Relaxed structures from a DFT study of interstitial H in amorphous In-Ga-Zn oxide (In:Ga:Zn = 3:1:1)

They can include metastable forms and reference structures, such as a clean host or a free molecule. Learned potentials proposed many of the starting structures, and made any amorphous part.

A periodic cell (Ga14HIn42O98Zn14, charge +1), relaxed in r2SCAN:
169
Lattice="12.9995 0 0 0 12.9995 0 0 0 12.9995" pbc="T T T"
O 5.02 5.578 0.143
O 2.399 2.447 0.158
O 12.483 2.358 0.15
In 0.798 4.058 0.352
In 1.676 11.335 0.425
In 9.009 4.644 0.63
O 8.984 12.422 0.606
O 9.74 2.654 0.66
O 8.658 9.481 0.699
O 8.111 6.751 0.763
In 12.735 8.867 0.819
Zn 3.758 1.171 0.928
In 5.565 3.853 1.092
O 3.56 10.416 1.106
O 11.388 10.79 1.119
Ga 5.229 11.255 1.125
Zn 6.944 8.548 1.208
O 2.429 4.861 1.339
O 0.236 6.895 1.401
O 10.922 7.911 1.563
O 1.009 0.024 1.748
Zn 4.879 6.715 1.754
O 3.097 7.741 1.847
In 11.384 2.409 1.898
O 7.413 4.135 1.95
O 4.814 12.852 1.871
O 0.868 10.189 2.033
O 12.484 4.381 2.091
Ga 1.828 6.404 2.115
O 6.506 10.406 2.114
Ga 9.049 0.003 2.315
O 4.447 2.493 2.284
Ga 11.601 6.203 2.272
O 9.93 5.333 2.409
In 10.011 9.719 2.37
O 10.824 0.473 2.541
In 12.351 11.918 2.67
O 6.333 7.525 2.822
O 7.71 1.11 2.939
In 8.259 6.554 2.943
O 4.778 5.15 2.984
In 2.718 9.648 3.019
In 3.081 3.922 3.197
In 5.562 1.01 3.45
O 9.089 11.425 3.452
In 8.009 3.142 3.586
In 1.792 0.463 3.722
O 9.079 8.388 3.698
O 1.588 5.553 3.772
O 1.616 2.589 3.941
O 11.172 2.912 3.907
O 11.667 10.241 4.021
In 7.224 10.684 4.011
O 11.784 6.713 4.052
In 0.006 3.937 4.176
O 2.191 11.401 4.207
O 7.639 5.222 4.543
Zn 5.799 8.249 4.506
O 1.594 8.594 4.474
O 4.275 9.587 4.526
O 12.912 12.941 4.495
O 3.741 0.715 4.638
O 6.15 2.763 4.665
O 6.008 12.265 4.797
In 5.529 5.05 4.936
In 0.56 6.849 5.083
In 10.674 8.17 5.131
Zn 10.411 11.327 5.103
Ga 10.512 1.89 5.263
O 8.808 2.577 5.408
O 3.626 4.13 5.437
In 0.545 10.207 5.441
O 6.883 9.448 5.55
In 3.824 11.614 5.554
H 6.47 12.62 5.598
O 10.21 0.122 5.849
O 5.072 6.973 5.829
In 3.278 2.169 6.145
O 0.029 4.853 6.083
Zn 8.784 5.009 6.105
In 3.323 8.374 6.062
Ga 6.95 2.337 6.298
O 9.428 6.939 6.298
O 9.841 9.83 6.258
O 12.475 8.274 6.414
O 11.892 2.231 6.452
In 12.789 0.308 6.591
O 1.977 6.895 6.611
Zn 8.21 8.69 6.638
O 1.904 0.652 6.699
O 2.374 10.192 6.666
O 12.345 11.263 6.802
O 7.264 0.573 6.883
O 5.144 2.135 7.228
O 7.321 3.924 7.217
In 2.752 5.073 7.226
Ga 9.034 0.195 7.277
Ga 11.917 3.939 7.252
O 10.13 4.364 7.354
O 4.453 11.819 7.528
O 2.321 3.147 7.97
O 4.661 5.289 8.024
In 5.648 7.091 8.124
In 10.885 10.431 8.08
In 0.249 7.312 8.155
O 7.577 7.64 8.15
O 3.959 8.38 8.242
In 5.521 0.405 8.369
Zn 5.601 3.74 8.436
In 9.663 6.832 8.367
O 9.264 11.764 8.4
O 9.495 1.433 8.598
In 3.105 10.425 8.608
O 12.743 0.638 8.742
In 1.937 1.112 8.758
In 8.765 3.395 8.812
O 1.682 5.92 8.946
O 12.407 3.683 9.01
O 9.828 8.877 8.98
O 11.603 6.514 9.127
O 1.22 8.797 9.311
Zn 11.434 1.842 9.447
O 1.949 12.022 9.418
O 6.771 2.838 9.646
O 9.004 5.305 9.621
Zn 2.712 7.512 9.585
O 3.961 0.982 9.786
In 1.348 4.104 9.914
Zn 0.1 12.12 9.942
O 6.661 12.54 9.85
O 6.669 9.6 10.013
O 11.847 10.711 9.974
Ga 8.495 9.371 10.086
In 8.774 12.836 10.173
O 5.856 6.444 10.433
O 4.115 10.658 10.526
O 1.514 2.046 10.624
O 10.345 3.015 10.639
In 11.307 4.947 10.592
O 3.452 4.344 10.706
Ga 5.886 11.106 10.675
Zn 0.04 9.246 10.761
Zn 3.284 12.378 10.81
O 10.655 0.281 11.235
In 7.794 5.885 11.167
O 8.305 7.92 11.246
O 8.955 10.877 11.236
In 3.569 2.4 11.339
Zn 6.124 8.229 11.276
Ga 4.372 5.745 11.446
O 3.294 7.23 11.352
Ga 6.882 2.535 11.452
O 0.215 4.832 11.534
O 8.192 1.299 11.575
Ga 9.926 1.823 12.039
O 11.534 8.99 12.038
In 11.091 11.295 12.033
O 0.161 12.135 12.028
O 7.477 4.138 12.186
O 10.121 5.751 12.155
O 1.378 9.422 12.387
O 5.342 2.347 12.484
O 6.25 11.306 12.519
In 0.912 1.037 12.557
O 2.869 12.891 12.571
In 9.802 7.79 12.757
In 3.323 8.656 12.832
Ga 8.052 11.06 12.946
O 5.41 8.479 12.992

A periodic cell (Ga14HIn42O98Zn14, charge +1), relaxed in HSE06:
169
Lattice="12.9995 0 0 0 12.9995 0 0 0 12.9995" pbc="T T T"
O 5.396 8.475 0.017
O 2.423 2.435 0.124
O 12.535 2.33 0.201
O 4.993 5.565 0.155
In 0.791 4.041 0.35
In 1.667 11.321 0.44
O 9.781 2.7 0.624
In 8.999 4.669 0.635
O 8.944 12.436 0.621
O 8.656 9.487 0.723
O 8.127 6.764 0.815
In 12.73 8.865 0.825
Zn 3.772 1.166 0.904
In 5.559 3.847 1.08
O 3.549 10.404 1.13
O 11.381 10.805 1.131
Ga 5.217 11.242 1.127
Zn 6.938 8.548 1.233
O 2.4 4.839 1.346
O 0.232 6.9 1.405
O 10.928 7.917 1.562
Zn 4.883 6.71 1.768
O 1.015 12.995 1.769
In 11.374 2.41 1.896
O 7.408 4.082 1.92
O 3.083 7.726 1.866
O 4.821 12.851 1.856
O 0.861 10.171 2.033
O 12.477 4.389 2.084
Ga 1.814 6.387 2.113
O 6.482 10.401 2.133
O 4.453 2.493 2.269
Ga 11.6 6.207 2.281
Ga 9.041 12.997 2.324
O 9.928 5.341 2.411
In 10.023 9.716 2.381
O 10.811 0.478 2.533
In 12.342 11.932 2.68
O 6.337 7.514 2.846
O 7.692 1.092 2.945
O 4.766 5.139 2.988
In 8.275 6.569 2.967
In 2.687 9.642 3.037
In 3.086 3.912 3.189
In 5.545 1.005 3.436
O 9.086 11.414 3.452
In 7.963 3.125 3.576
In 1.779 0.461 3.731
O 9.125 8.373 3.708
O 1.587 5.546 3.77
O 1.628 2.588 3.91
O 11.225 2.876 3.907
O 11.799 6.735 4.049
O 11.684 10.271 4.025
In 7.216 10.723 4.002
In 0.026 3.929 4.147
O 2.167 11.396 4.225
O 7.617 5.215 4.528
Zn 5.779 8.27 4.513
O 1.583 8.592 4.501
O 4.242 9.588 4.541
O 12.907 12.967 4.501
O 3.726 0.709 4.632
O 6.136 2.739 4.661
O 5.997 12.275 4.793
In 5.516 5.073 4.924
In 0.564 6.83 5.087
Zn 10.41 11.316 5.115
In 10.682 8.148 5.156
Ga 10.514 1.876 5.25
O 8.811 2.569 5.362
O 3.642 4.123 5.446
O 6.904 9.465 5.512
In 0.536 10.193 5.462
In 3.812 11.606 5.534
H 6.454 12.63 5.59
O 10.178 0.115 5.839
O 5.054 6.982 5.828
O 12.998 4.832 6.043
In 3.3 2.167 6.148
Zn 8.778 5 6.092
In 3.298 8.37 6.074
Ga 6.958 2.32 6.278
O 9.429 6.928 6.309
O 9.867 9.812 6.277
O 12.482 8.241 6.42
O 11.861 2.194 6.479
In 12.806 0.304 6.593
O 1.982 6.864 6.604
Zn 8.206 8.708 6.633
O 1.906 0.685 6.706
O 2.374 10.191 6.679
O 12.344 11.263 6.811
O 7.267 0.569 6.881
O 5.154 2.121 7.23
O 7.333 3.899 7.193
Ga 11.91 3.922 7.226
In 2.785 5.072 7.245
Ga 9.034 0.198 7.283
O 10.127 4.331 7.329
O 4.466 11.836 7.488
O 2.345 3.155 7.969
O 4.685 5.304 8.027
In 5.635 7.113 8.121
O 7.557 7.643 8.128
In 10.879 10.443 8.098
In 0.236 7.279 8.159
O 3.95 8.392 8.244
In 5.525 0.397 8.364
Zn 5.628 3.742 8.403
In 9.654 6.858 8.366
O 9.277 11.778 8.412
O 9.49 1.435 8.602
In 3.159 10.467 8.581
O 12.76 0.636 8.74
In 1.941 1.124 8.757
In 8.774 3.397 8.785
O 1.683 5.912 8.942
O 12.416 3.696 8.984
O 9.812 8.888 8.989
O 11.583 6.505 9.123
O 1.161 8.749 9.322
Zn 11.447 1.863 9.404
O 1.965 12.028 9.397
O 6.802 2.893 9.648
O 9.003 5.309 9.579
Zn 2.684 7.532 9.601
O 3.969 0.995 9.781
O 6.677 12.545 9.837
In 1.34 4.107 9.909
Zn 0.115 12.112 9.935
O 6.686 9.599 10.048
O 11.845 10.718 9.983
Ga 8.506 9.373 10.127
In 8.785 12.843 10.183
O 5.865 6.447 10.449
O 4.148 10.705 10.476
O 1.526 2.052 10.613
O 10.368 3.023 10.621
In 11.301 4.953 10.588
O 3.438 4.366 10.714
Ga 5.912 11.117 10.679
Zn 0.015 9.231 10.774
Zn 3.28 12.394 10.805
In 7.812 5.882 11.119
O 10.639 0.274 11.259
In 3.579 2.426 11.314
O 8.307 7.911 11.269
Zn 6.12 8.224 11.301
O 8.961 10.884 11.254
Ga 6.9 2.572 11.444
O 3.322 7.258 11.354
O 0.198 4.801 11.532
Ga 4.375 5.757 11.451
O 8.198 1.325 11.556
Ga 9.927 1.842 12.018
In 11.104 11.303 12.043
O 0.168 12.138 12.033
O 10.093 5.763 12.133
O 11.52 9.003 12.062
O 7.493 4.173 12.175
O 1.38 9.413 12.407
O 5.35 2.378 12.453
O 6.251 11.292 12.527
In 0.939 1.026 12.551
O 2.857 12.86 12.577
In 9.79 7.786 12.783
In 3.309 8.634 12.875
Ga 8.053 11.058 12.96

A periodic cell (Ga14HIn42O98Zn14, charge -1), relaxed in r2SCAN:
169
Lattice="12.9995 0 0 0 12.9995 0 0 0 12.9995" pbc="T T T"
O 12.472 2.408 0.104
O 2.347 2.477 0.107
O 5.04 5.544 0.103
Ga 8.052 11.103 0.062
In 0.799 4.088 0.33
In 1.756 11.348 0.337
In 9.077 4.588 0.632
O 8.091 6.664 0.589
O 9.762 2.608 0.713
O 8.666 9.475 0.721
In 12.741 8.867 0.753
O 8.732 12.576 0.78
Zn 3.599 1.198 0.957
O 3.592 10.396 1.024
In 5.58 3.817 1.106
O 11.373 10.703 1.055
Ga 5.215 11.334 1.112
Zn 6.911 8.62 1.167
O 2.426 4.898 1.325
O 0.258 6.94 1.388
O 10.934 7.898 1.529
O 1.16 0.019 1.702
Zn 4.885 6.687 1.712
O 3.123 7.755 1.813
In 11.443 2.413 1.916
O 4.615 12.858 1.852
O 7.414 4.22 1.988
O 0.917 10.19 1.953
O 11.221 0.327 2.119
O 12.493 4.439 2.054
Ga 1.836 6.438 2.098
O 6.514 10.462 2.062
Ga 11.596 6.206 2.23
O 4.326 2.544 2.257
Ga 9.421 0.004 2.371
O 9.926 5.336 2.412
In 10.033 9.662 2.411
H 6.914 1.508 2.529
In 12.513 11.78 2.571
O 6.354 7.533 2.723
In 8.211 6.48 2.888
O 4.764 5.172 2.979
In 2.774 9.661 2.969
In 3.047 3.958 3.196
In 5.435 1.035 3.449
O 9.165 1.407 3.511
O 9.161 11.423 3.452
In 7.927 3.101 3.602
In 1.806 0.508 3.716
O 9.124 8.264 3.671
O 1.543 2.63 3.85
O 1.6 5.641 3.781
O 11.403 2.822 3.92
O 11.802 6.645 4.039
O 11.673 10.226 3.961
In 7.184 10.892 3.993
O 2.388 11.456 4.09
In 0.015 4.064 4.186
Zn 5.882 8.254 4.446
O 1.543 8.744 4.456
O 4.315 9.505 4.455
O 0.038 12.663 4.535
O 7.595 5.285 4.556
O 5.878 12.312 4.606
O 3.685 0.841 4.668
O 6.122 2.858 4.754
In 5.512 5.06 4.936
Ga 10.299 1.889 5.07
In 0.558 6.985 5.063
Zn 10.436 11.303 5.101
In 10.644 8.082 5.161
In 0.656 10.506 5.343
O 3.567 4.165 5.419
O 6.962 9.485 5.432
In 4.04 11.646 5.435
O 8.802 2.909 5.564
O 5.104 7.004 5.802
O 10.238 0.121 5.878
In 3.335 8.425 6.019
O 0.032 4.874 6.148
Zn 8.753 4.987 6.136
In 3.274 2.214 6.195
O 9.852 9.812 6.235
Ga 6.958 2.479 6.383
O 9.381 6.928 6.36
O 11.647 2.253 6.465
O 12.385 8.179 6.451
In 12.631 0.391 6.57
O 1.994 6.959 6.562
Zn 8.194 8.694 6.616
O 2.459 10.291 6.582
O 1.755 0.783 6.652
O 12.358 11.288 6.815
O 7.351 0.78 7.028
Ga 11.836 3.94 7.247
In 2.668 5.104 7.167
Ga 9.093 0.293 7.329
O 5.123 2.218 7.268
O 7.26 4.067 7.353
O 4.503 11.893 7.478
O 10.104 4.528 7.55
O 2.319 3.184 7.987
O 4.562 5.327 8.036
In 5.631 7.069 8.043
In 10.884 10.418 8.041
O 7.529 7.676 8.138
In 0.154 7.261 8.161
O 3.97 8.428 8.208
In 5.589 0.459 8.327
O 9.319 11.823 8.419
Zn 5.527 3.796 8.516
In 9.576 6.795 8.453
In 3.2 10.499 8.515
O 12.701 0.648 8.744
In 1.89 1.121 8.714
O 9.525 1.51 8.689
In 8.72 3.473 8.926
O 1.643 5.932 8.901
O 12.408 3.702 9
O 9.793 8.903 8.957
O 1.172 8.764 9.25
O 11.535 6.573 9.253
O 1.953 12.02 9.34
Zn 11.434 1.91 9.436
Zn 2.693 7.538 9.511
O 3.957 1.001 9.721
O 6.718 2.855 9.693
O 8.908 5.359 9.839
In 1.365 4.101 9.877
O 11.848 10.701 9.947
Zn 0.107 12.098 9.877
O 6.685 12.606 9.864
O 6.72 9.686 9.997
Ga 8.54 9.434 10.133
In 8.805 12.865 10.198
O 5.82 6.459 10.429
O 4.157 10.691 10.47
O 1.502 2.034 10.587
In 11.335 4.969 10.649
O 10.384 3.045 10.709
O 3.468 4.315 10.677
Zn 0.033 9.198 10.702
Ga 5.918 11.173 10.683
Zn 3.296 12.401 10.72
O 8.341 7.95 11.224
Zn 6.097 8.287 11.151
O 10.668 0.263 11.306
In 3.564 2.363 11.322
O 3.244 7.212 11.302
O 8.974 10.925 11.318
Ga 4.339 5.741 11.422
In 7.65 5.943 11.393
Ga 6.875 2.509 11.482
O 0.287 4.867 11.501
O 8.23 1.323 11.585
O 11.552 8.945 11.973
In 11.138 11.259 11.99
O 0.189 12.119 11.988
Ga 9.971 1.825 12.078
O 7.494 4.079 12.252
O 10.357 5.726 12.338
O 1.396 9.423 12.331
In 0.862 1.048 12.514
O 5.324 2.335 12.488
O 6.261 11.342 12.52
O 2.863 12.943 12.459
In 9.829 7.764 12.726
In 3.336 8.639 12.781
O 5.426 8.449 12.901

A periodic cell (Ga14HIn42O98Zn14, charge -1), relaxed in HSE06:
169
Lattice="12.9995 0 0 0 12.9995 0 0 0 12.9995" pbc="T T T"
O 2.374 2.465 0.073
O 4.974 5.537 0.139
Ga 8.048 11.11 0.066
O 12.527 2.372 0.166
In 0.789 4.063 0.335
In 1.746 11.329 0.356
O 9.805 2.68 0.654
In 9.017 4.622 0.661
O 8.104 6.734 0.736
In 12.733 8.863 0.763
O 8.675 9.506 0.75
O 8.681 12.594 0.792
Zn 3.621 1.187 0.925
In 5.542 3.817 1.093
O 3.573 10.379 1.055
O 11.378 10.708 1.052
Ga 5.205 11.303 1.116
Zn 6.926 8.595 1.211
O 2.386 4.864 1.347
O 0.248 6.938 1.386
O 10.939 7.9 1.54
Zn 4.899 6.698 1.737
O 1.169 12.992 1.726
O 3.095 7.74 1.84
O 4.629 12.851 1.826
In 11.409 2.398 1.917
O 7.383 4.115 1.945
O 0.904 10.178 1.966
O 11.218 0.308 2.106
O 12.481 4.442 2.059
Ga 1.815 6.414 2.101
O 6.495 10.444 2.078
O 4.325 2.536 2.247
Ga 11.598 6.209 2.259
O 9.925 5.34 2.413
In 10.053 9.679 2.422
Ga 9.42 12.995 2.361
H 6.933 1.418 2.592
In 12.514 11.784 2.573
O 6.347 7.527 2.787
In 8.249 6.536 2.93
O 4.748 5.165 2.989
In 2.74 9.64 2.996
In 3.06 3.951 3.204
In 5.41 1.016 3.437
O 9.218 1.459 3.431
O 9.146 11.433 3.45
In 7.896 3.07 3.586
In 1.814 0.499 3.715
O 9.16 8.297 3.694
O 1.591 5.636 3.784
O 1.579 2.621 3.853
O 11.467 2.763 3.918
O 11.666 10.26 3.949
O 11.808 6.694 4.041
In 7.181 10.905 3.977
O 2.396 11.449 4.1
In 0.045 4.034 4.155
O 7.6 5.265 4.511
Zn 5.855 8.268 4.487
O 1.507 8.756 4.502
O 4.271 9.484 4.488
O 5.855 12.295 4.587
O 0.065 12.655 4.551
O 3.677 0.839 4.671
O 6.105 2.858 4.741
In 5.523 5.07 4.917
Ga 10.303 1.877 5.046
In 0.556 6.957 5.085
Zn 10.431 11.299 5.107
In 10.658 8.085 5.183
O 3.591 4.168 5.441
O 6.965 9.516 5.418
In 0.672 10.541 5.353
In 4.046 11.635 5.425
O 8.787 2.866 5.527
O 5.106 6.989 5.828
O 10.197 0.118 5.853
In 3.302 8.428 6.048
O 0.011 4.848 6.09
Zn 8.757 4.972 6.087
In 3.28 2.222 6.192
O 9.36 6.933 6.333
O 9.879 9.806 6.26
Ga 6.944 2.457 6.352
O 11.64 2.212 6.464
O 12.369 8.102 6.483
In 12.654 0.388 6.577
O 2.012 6.926 6.556
Zn 8.189 8.726 6.608
O 2.461 10.307 6.602
O 1.76 0.816 6.669
O 12.35 11.29 6.816
O 7.346 0.78 7.034
Ga 11.847 3.918 7.202
In 2.73 5.111 7.202
Ga 9.089 0.293 7.321
O 5.123 2.208 7.265
O 7.26 4.05 7.296
O 10.117 4.495 7.46
O 4.525 11.913 7.452
O 2.342 3.2 7.994
In 5.631 7.109 8.043
O 4.589 5.362 8.095
O 7.526 7.701 8.129
In 10.878 10.435 8.065
In 0.145 7.228 8.186
O 3.963 8.451 8.206
In 5.595 0.462 8.331
In 9.596 6.826 8.394
O 9.328 11.84 8.425
Zn 5.56 3.805 8.475
In 3.252 10.55 8.499
O 12.717 0.645 8.742
In 1.895 1.143 8.719
O 9.529 1.509 8.673
In 8.732 3.456 8.823
O 1.647 5.928 8.904
O 12.415 3.713 8.959
O 9.791 8.909 8.977
O 11.513 6.553 9.244
O 1.12 8.719 9.277
O 1.97 12.04 9.325
Zn 11.447 1.927 9.393
Zn 2.678 7.562 9.529
O 3.967 1.027 9.726
O 6.758 2.896 9.671
O 8.926 5.34 9.685
O 6.699 12.593 9.849
In 1.342 4.113 9.88
Zn 0.126 12.093 9.878
O 6.721 9.658 10.05
O 11.849 10.709 9.959
Ga 8.538 9.419 10.161
In 8.807 12.868 10.203
O 4.179 10.743 10.429
O 5.872 6.449 10.47
O 1.506 2.051 10.58
In 11.304 4.968 10.629
O 10.412 3.046 10.68
O 3.435 4.358 10.703
Zn 0.004 9.181 10.726
Ga 5.938 11.168 10.686
Zn 3.297 12.429 10.72
Zn 6.122 8.256 11.237
O 10.64 0.255 11.325
In 3.57 2.41 11.295
In 7.774 5.918 11.261
O 3.306 7.254 11.296
O 8.327 7.946 11.272
O 8.974 10.924 11.326
Ga 4.369 5.757 11.428
Ga 6.895 2.563 11.459
O 0.231 4.835 11.511
O 8.227 1.354 11.56
Ga 9.963 1.849 12.046
O 11.531 8.941 11.999
In 11.143 11.266 11.995
O 0.191 12.121 11.996
O 7.497 4.143 12.217
O 10.141 5.749 12.206
O 5.335 2.378 12.445
O 1.395 9.408 12.363
In 0.892 1.035 12.512
O 6.257 11.322 12.526
O 2.843 12.906 12.471
In 9.796 7.783 12.782
In 3.322 8.613 12.83
O 5.406 8.444 12.968

A periodic cell (Ga14In42O98Zn14), relaxed in r2SCAN:
168
Lattice="12.9995 0 0 0 12.9995 0 0 0 12.9995" pbc="T T T"
Ga 8.087 11.076 0.037
O 12.54 2.389 0.112
O 2.43 2.464 0.116
O 5.021 5.564 0.12
In 0.832 4.076 0.331
In 1.756 11.328 0.376
In 9.003 4.586 0.646
O 9.79 2.627 0.679
O 8.1 6.694 0.742
O 8.688 9.466 0.74
In 12.752 8.829 0.786
O 8.759 12.549 0.767
Zn 3.795 1.191 0.871
In 5.507 3.843 1.112
O 3.622 10.437 1.094
O 11.384 10.693 1.074
Ga 5.285 11.303 1.143
Zn 6.942 8.589 1.229
O 2.442 4.868 1.349
O 0.259 6.897 1.405
O 10.928 7.849 1.565
Zn 4.905 6.717 1.723
O 1.137 12.993 1.73
O 3.118 7.749 1.837
O 4.976 12.969 1.775
In 11.462 2.39 1.871
O 7.39 3.936 1.897
O 0.916 10.162 1.984
O 12.487 4.409 2.064
Ga 1.845 6.414 2.117
O 6.529 10.403 2.128
O 11.194 0.333 2.232
O 4.369 2.5 2.312
Ga 11.589 6.16 2.265
In 10.047 9.659 2.421
Ga 9.395 12.978 2.381
O 9.889 5.27 2.455
In 12.502 11.758 2.596
O 6.349 7.514 2.807
In 8.272 6.568 2.933
O 4.765 5.147 2.963
In 2.774 9.637 3.004
In 3.035 3.932 3.229
O 8.912 1.311 3.523
O 9.18 11.399 3.47
In 5.359 1.036 3.555
In 8.113 3.243 3.628
In 1.767 0.482 3.739
O 9.137 8.313 3.725
O 1.6 5.594 3.787
O 1.518 2.606 3.873
O 11.255 2.828 3.866
O 11.68 10.171 3.99
In 7.209 10.903 4.029
O 11.794 6.611 4.062
O 2.392 11.439 4.101
In 12.952 3.997 4.193
O 7.611 5.248 4.518
Zn 5.883 8.289 4.496
O 1.552 8.699 4.484
O 4.307 9.509 4.51
O 6.246 2.686 4.601
O 5.87 12.318 4.612
O 0.025 12.614 4.564
O 3.625 0.809 4.712
In 5.522 5.096 4.912
Ga 10.291 1.813 5.063
In 0.567 6.92 5.077
Zn 10.451 11.263 5.125
In 10.686 8.093 5.176
O 3.639 4.133 5.425
In 0.644 10.451 5.371
O 6.956 9.522 5.486
In 4.022 11.609 5.471
O 8.85 2.874 5.589
O 5.123 6.998 5.827
O 10.231 0.082 5.875
O 0.029 4.833 6.125
Zn 8.77 4.975 6.142
In 3.328 8.405 6.054
In 3.243 2.198 6.23
Ga 6.984 2.392 6.306
O 9.384 6.907 6.319
O 9.87 9.786 6.28
O 11.704 2.216 6.39
O 12.418 8.157 6.461
In 12.639 0.347 6.603
O 2.007 6.914 6.575
Zn 8.204 8.697 6.625
O 2.439 10.269 6.616
O 1.747 0.76 6.695
O 12.349 11.253 6.838
O 7.36 0.724 7.024
O 5.149 2.176 7.203
Ga 11.86 3.883 7.232
In 2.733 5.096 7.206
Ga 9.095 0.232 7.336
O 7.253 4.01 7.257
O 10.135 4.481 7.505
O 4.497 11.869 7.5
O 2.346 3.179 8
O 4.616 5.321 8.058
In 5.654 7.089 8.097
O 7.569 7.67 8.148
In 10.899 10.392 8.089
In 0.191 7.252 8.176
O 3.973 8.416 8.223
In 5.596 0.438 8.328
Zn 5.57 3.762 8.444
In 9.636 6.787 8.396
O 9.317 11.777 8.438
In 3.186 10.486 8.55
In 1.886 1.106 8.748
O 9.544 1.464 8.673
O 12.702 0.619 8.771
In 8.735 3.415 8.847
O 1.672 5.926 8.925
O 12.416 3.663 8.991
O 9.832 8.86 9.009
O 11.565 6.537 9.235
O 1.184 8.762 9.277
O 1.968 12.019 9.389
Zn 11.441 1.872 9.468
Zn 2.705 7.541 9.547
O 3.972 1.001 9.726
O 6.737 2.833 9.657
O 8.938 5.314 9.706
In 1.344 4.106 9.893
Zn 0.125 12.085 9.926
O 6.684 12.564 9.864
O 6.709 9.626 10.023
O 11.868 10.683 9.988
Ga 8.529 9.382 10.132
In 8.796 12.833 10.207
O 5.849 6.465 10.435
O 4.154 10.677 10.501
O 1.516 2.041 10.607
In 11.309 4.943 10.631
O 10.374 3.021 10.69
O 3.443 4.356 10.694
Zn 0.042 9.173 10.737
Ga 5.922 11.13 10.689
Zn 3.328 12.405 10.755
O 10.652 0.244 11.312
In 3.579 2.402 11.285
In 7.743 5.906 11.256
O 3.292 7.248 11.322
O 8.312 7.929 11.28
Zn 6.124 8.259 11.256
O 8.989 10.884 11.31
Ga 4.362 5.759 11.424
Ga 6.875 2.526 11.462
O 0.246 4.86 11.519
O 8.204 1.311 11.58
O 11.562 8.912 12.012
In 11.151 11.247 12.007
O 0.206 12.123 12.022
Ga 9.941 1.812 12.062
O 7.482 4.116 12.192
O 10.175 5.717 12.236
O 1.411 9.412 12.369
O 5.323 2.345 12.482
O 6.29 11.271 12.528
O 2.917 12.902 12.522
In 0.944 1.031 12.562
In 9.815 7.756 12.767
In 3.353 8.659 12.819
O 5.427 8.429 12.993
